Relaxed surfaces of AgP3 (I-42d)

Miller indices refer to the conventional cell with roughly a = 5.6 Å, c = 10.2 Å. A slab's termination, or an adsorbate's site, needn't be the most stable one. Unless it was free, the lattice is the bulk crystal's, which may come from another functional.

A (001) slab (6 Ag and 18 P atoms), relaxed in r2SCAN:
24
Lattice="5.5988 0 0 0 5.5988 0 0 0 29.3153" pbc="T T F"
P 1.125 4.384 7.345
P 3.097 3.564 8.024
P 1.186 2.725 8.633
Ag 0.1 0.558 8.856
P 3.998 4.574 9.759
Ag 5.571 2.822 10.823
P 2.659 0.22 10.979
P 4.237 1.217 12.165
P 1.48 4.386 12.196
P 0.043 5.576 13.391
Ag 2.852 2.779 13.464
P 1.205 1.4 14.658
P 4.456 4.199 14.658
Ag 2.852 0.02 15.852
P 0.043 2.822 15.924
P 4.237 1.583 17.15
P 1.48 4.012 17.119
P 2.659 2.579 18.336
Ag 5.571 5.576 18.492
P 3.998 3.824 19.556
Ag 0.1 2.242 20.46
P 1.186 0.075 20.683
P 3.097 4.834 21.292
P 1.125 4.014 21.97

A (001) slab (6 Ag and 18 P atoms), relaxed in r2SCAN with the first 8 atoms held:
24
Lattice="5.5988 0 0 0 5.5988 0 0 0 28.0723" pbc="T T F"
P 4.199 1.173 12.172
P 1.4 4.426 12.172
P 0 0 13.415
Ag 2.799 2.799 13.415
P 1.173 1.4 14.658
P 4.426 4.199 14.658
Ag 2.799 0 15.901
P 0 2.799 15.901
P 0.439 3.45 7.063
P 4.534 2.066 7.245
Ag 5.487 5.564 8.258
P 2.77 2.841 8.503
P 1.66 1.306 9.597
P 4.01 4.161 9.766
Ag 0.109 2.712 10.946
P 2.814 5.572 10.923
P 4.192 1.597 17.126
P 1.413 3.967 17.14
Ag 5.547 0.037 18.421
P 2.824 2.78 18.378
P 1.54 1.486 19.646
P 3.82 4.28 19.641
Ag 0.488 3.655 20.445
P 2.337 5.363 20.791

A (101) slab (12 Ag and 36 P atoms), relaxed in r2SCAN:
48
Lattice="5.5988 0 0 0 11.4114 0 0 0 29.0358" pbc="T T F"
P 4.891 10.297 7.585
Ag 5.387 7.898 8.267
Ag 2.473 1.9 8.415
P 4.168 5.775 8.474
P 0.946 11.383 8.634
P 0.171 4.3 8.922
P 3.249 9.99 9.09
P 1.942 8.215 9.426
P 4.407 2.668 9.68
P 2.893 6.374 10.19
P 5.395 0.807 10.36
P 1.293 4.972 10.738
P 4.117 10.58 10.968
Ag 0.221 8.702 11.241
Ag 2.702 3.069 11.423
P 4.044 6.978 12.023
P 1.159 1.249 12.064
Ag 5.493 5.146 12.804
Ag 2.619 10.839 12.895
P 4.128 3.223 13.481
P 1.32 8.867 13.474
P 5.569 1.6 13.896
P 2.818 7.308 13.863
P 1.671 5.522 14.492
P 4.471 11.226 14.543
P 2.769 3.737 15.139
P 0.018 9.44 15.173
P 1.329 2.114 15.555
P 4.119 7.882 15.562
Ag 5.418 5.909 16.141
Ag 2.694 0.191 16.232
P 3.958 4.087 16.972
P 1.245 9.771 17.012
Ag 5.502 2.268 17.612
Ag 3.021 8.046 17.795
P 1.318 6.168 18.067
P 4.093 0.365 18.298
P 2.596 4.53 18.676
P 0.094 10.374 18.846
P 1.608 2.669 19.356
P 4.741 8.533 19.609
P 0.45 6.758 19.946
P 2.971 1.037 20.114
P 3.746 5.365 20.402
Ag 5.272 3.437 20.621
P 1.369 10.973 20.561
Ag 2.587 8.85 20.769
P 2.091 6.451 21.45

A (112) slab (8 Ag and 24 P atoms), relaxed in r2SCAN with the first 16 atoms held:
32
Lattice="6.3554 0 0 0 7.9179 0 0 0 24.5908" pbc="T T F"
P 6.195 3.798 10.297
P 3.017 6.099 10.297
P 5.995 0.16 10.548
P 2.817 1.819 10.548
P 3.889 0 11.197
P 0.712 1.979 11.197
Ag 3.889 3.959 11.197
Ag 0.712 5.938 11.197
P 0.551 2.14 13.394
P 3.729 7.757 13.394
P 3.529 4.119 13.645
P 0.351 5.778 13.645
Ag 1.423 0 14.294
Ag 4.601 1.979 14.294
P 1.423 3.959 14.294
P 4.601 5.938 14.294
P 5.666 2.184 7.071
P 2.489 7.714 7.071
P 2.154 4.165 7.342
P 5.331 5.732 7.342
Ag 3.345 1.991 8.043
Ag 0.167 7.906 8.043
P 0.056 3.899 8.108
P 3.234 5.998 8.108
P 1.268 3.799 16.513
P 4.445 6.098 16.513
P 0.808 0.259 16.705
P 3.986 1.721 16.705
Ag 5.221 3.764 16.865
Ag 2.043 6.133 16.865
P 5.132 0.015 17.487
P 1.955 1.964 17.487

A (116) slab (14 Ag and 42 P atoms), relaxed in r2SCAN with the first 24 atoms held:
56
Lattice="7.9179 0 0 0 12.8754 0 0 0 24.0164" pbc="T T F"
Ag 0 5.572 10.257
P 3.959 5.572 10.257
Ag 1.979 12.009 10.257
P 5.938 12.009 10.257
P 1.819 1.588 10.578
P 0.16 8.026 10.578
P 6.099 1.292 10.702
P 3.798 7.73 10.702
P 0 1.92 11.786
Ag 3.959 1.92 11.786
P 1.979 8.358 11.786
Ag 5.938 8.358 11.786
P 4.119 4.374 12.106
P 5.778 10.811 12.106
P 7.757 4.078 12.23
P 2.14 10.515 12.23
Ag 1.979 4.706 13.315
P 5.938 4.706 13.315
Ag 0 11.143 13.315
P 3.959 11.143 13.315
P 0.16 0.722 13.635
P 1.819 7.16 13.635
P 3.798 0.426 13.759
P 6.099 6.863 13.759
P 0.387 2.741 7.231
P 1.593 9.179 7.231
P 4.68 0.351 7.459
P 3.731 2.237 7.534
P 5.217 6.789 7.459
P 6.166 8.675 7.534
Ag 7.309 0.514 7.646
Ag 2.588 6.952 7.646
Ag 6.009 2.94 8.464
Ag 3.888 9.377 8.464
P 1.869 2.757 8.701
P 0.11 9.194 8.701
P 5.777 5.355 9.048
P 4.12 11.793 9.048
P 2.144 4.963 9.11
P 7.754 11.401 9.11
P 1.922 0.944 14.884
Ag 5.899 1.168 14.87
P 0.058 7.381 14.884
Ag 3.998 7.605 14.87
P 5.492 3.607 15.245
P 4.406 10.045 15.245
P 1.754 3.124 15.284
P 0.226 9.561 15.284
P 3.495 4.205 15.925
P 6.402 10.642 15.925
Ag 7.646 4.321 16.193
Ag 2.251 10.759 16.193
P 3.001 6.172 16.691
P 6.896 12.609 16.691
P 0.83 6.416 16.812
P 1.15 12.854 16.812

A (211) slab (20 Ag and 60 P atoms), relaxed in r2SCAN with the first 32 atoms held:
80
Lattice="10.153 0 0 1.3056 12.6436 0 0 0 26.5403" pbc="T T F"
P 2.642 5.401 11.047
P 3.295 11.723 11.047
P 2.862 1.106 11.154
P 3.514 7.428 11.154
P 8.609 0.159 11.654
P 9.262 6.481 11.654
P 9.357 2.199 12.056
P 10.009 8.521 12.056
Ag 5.077 1.24 12.261
Ag 5.729 7.561 12.261
P 6.074 3.454 12.762
P 6.727 9.776 12.762
Ag 1.544 2.32 12.868
Ag 2.196 8.642 12.868
P 2.666 4.521 13.073
P 3.319 10.843 13.073
P 8.164 3.4 13.475
P 8.817 9.722 13.475
P 9.036 5.427 13.582
P 9.689 11.748 13.582
P 4.631 4.48 14.082
P 5.284 10.802 14.082
P 4.726 0.198 14.484
P 5.378 6.52 14.484
Ag 1.098 5.56 14.689
Ag 1.751 11.882 14.689
P 1.443 1.453 15.19
P 2.096 7.775 15.19
Ag 7.066 0.319 15.296
Ag 7.718 6.641 15.296
P 8.188 2.52 15.501
P 8.841 8.842 15.501
P 8.437 6.684 7.189
P 1.504 2.353 7.728
P 5.255 7.718 7.846
P 2.132 8.576 7.826
Ag 4.051 12.39 7.811
P 4.648 1.532 7.929
Ag 3.122 6.044 7.895
P 8.744 8.677 7.972
P 7.72 3.278 8.326
Ag 10.607 6.908 8.459
Ag 0.198 0.589 8.61
P 7.19 7.393 8.805
P 6.486 1.834 9.069
P 3.046 2.246 9.201
P 3.762 8.498 9.225
P 4.442 10.617 9.507
Ag 9.848 3.16 9.571
P 3.814 4.312 9.563
Ag 10.66 9.365 9.787
Ag 6.325 4.132 10.279
P 10.669 5.358 10.344
P 11.306 11.69 10.349
P 6.74 0.211 10.529
Ag 6.57 10.96 10.645
P 7.255 6.375 10.744
P 3.516 1.409 15.903
P 4.146 7.741 15.924
P 4.34 3.46 16.028
P 5.023 9.769 15.983
P 10.106 2.521 16.498
P 10.834 8.81 16.534
P 1.442 10.842 16.976
Ag 6.538 3.501 17.101
P 0.632 4.519 17.09
Ag 7.086 9.307 17.317
Ag 3.028 5.085 17.354
P 9.251 6.103 17.388
P 8.159 11.541 17.374
Ag 3.828 11.345 17.492
P 7.213 5.724 17.888
P 4.135 7.208 18.029
P 3.777 0.822 18.053
P 5.95 0.613 18.164
P 10.187 7.783 18.334
P 10.098 11.747 18.336
P 9.326 1.245 18.503
P 6.231 7.441 18.676
P 7.335 2.021 19.04

A (114) slab (10 Ag and 30 P atoms), relaxed in r2SCAN with the first 16 atoms held:
40
Lattice="7.9179 0 0 3.9589 9.3494 0 0 0 24.0444" pbc="T T F"
P 3.959 5.288 10.443
Ag 7.918 5.288 10.443
P 8.078 7.761 10.358
P 3.798 7.489 10.529
P 1.819 1.41 11.411
Ag 5.938 8.286 11.496
P 9.897 8.286 11.496
P 6.099 1.138 11.581
Ag 3.959 1.935 12.548
P 7.918 1.935 12.548
P 4.119 4.408 12.463
P 7.757 4.136 12.634
P 9.737 7.407 13.516
P 5.938 4.933 13.601
Ag 9.897 4.933 13.601
P 6.099 7.135 13.686
P 9.628 8.47 6.996
P 6.289 8.001 7.185
P 5.206 6.201 7.538
Ag 10.393 6.248 7.679
P 8.128 1.8 8.168
Ag 4.063 8.692 8.212
P 3.774 1.566 8.341
P 8.053 8.726 8.387
Ag 5.972 2.316 9.321
P 5.767 4.973 9.271
P 1.934 2.221 9.358
P 2.134 4.485 9.401
P 8.005 1.05 14.598
P 3.692 0.726 14.686
Ag 4.01 7.933 14.681
P 7.948 7.876 14.697
Ag 5.775 1.801 15.299
P 5.482 4.198 15.688
P 1.891 1.42 15.775
P 1.743 3.616 15.789
P 3.441 4.861 16.171
Ag 7.667 5.022 16.483
P 2.955 6.917 16.712
P 8.716 7.207 16.768
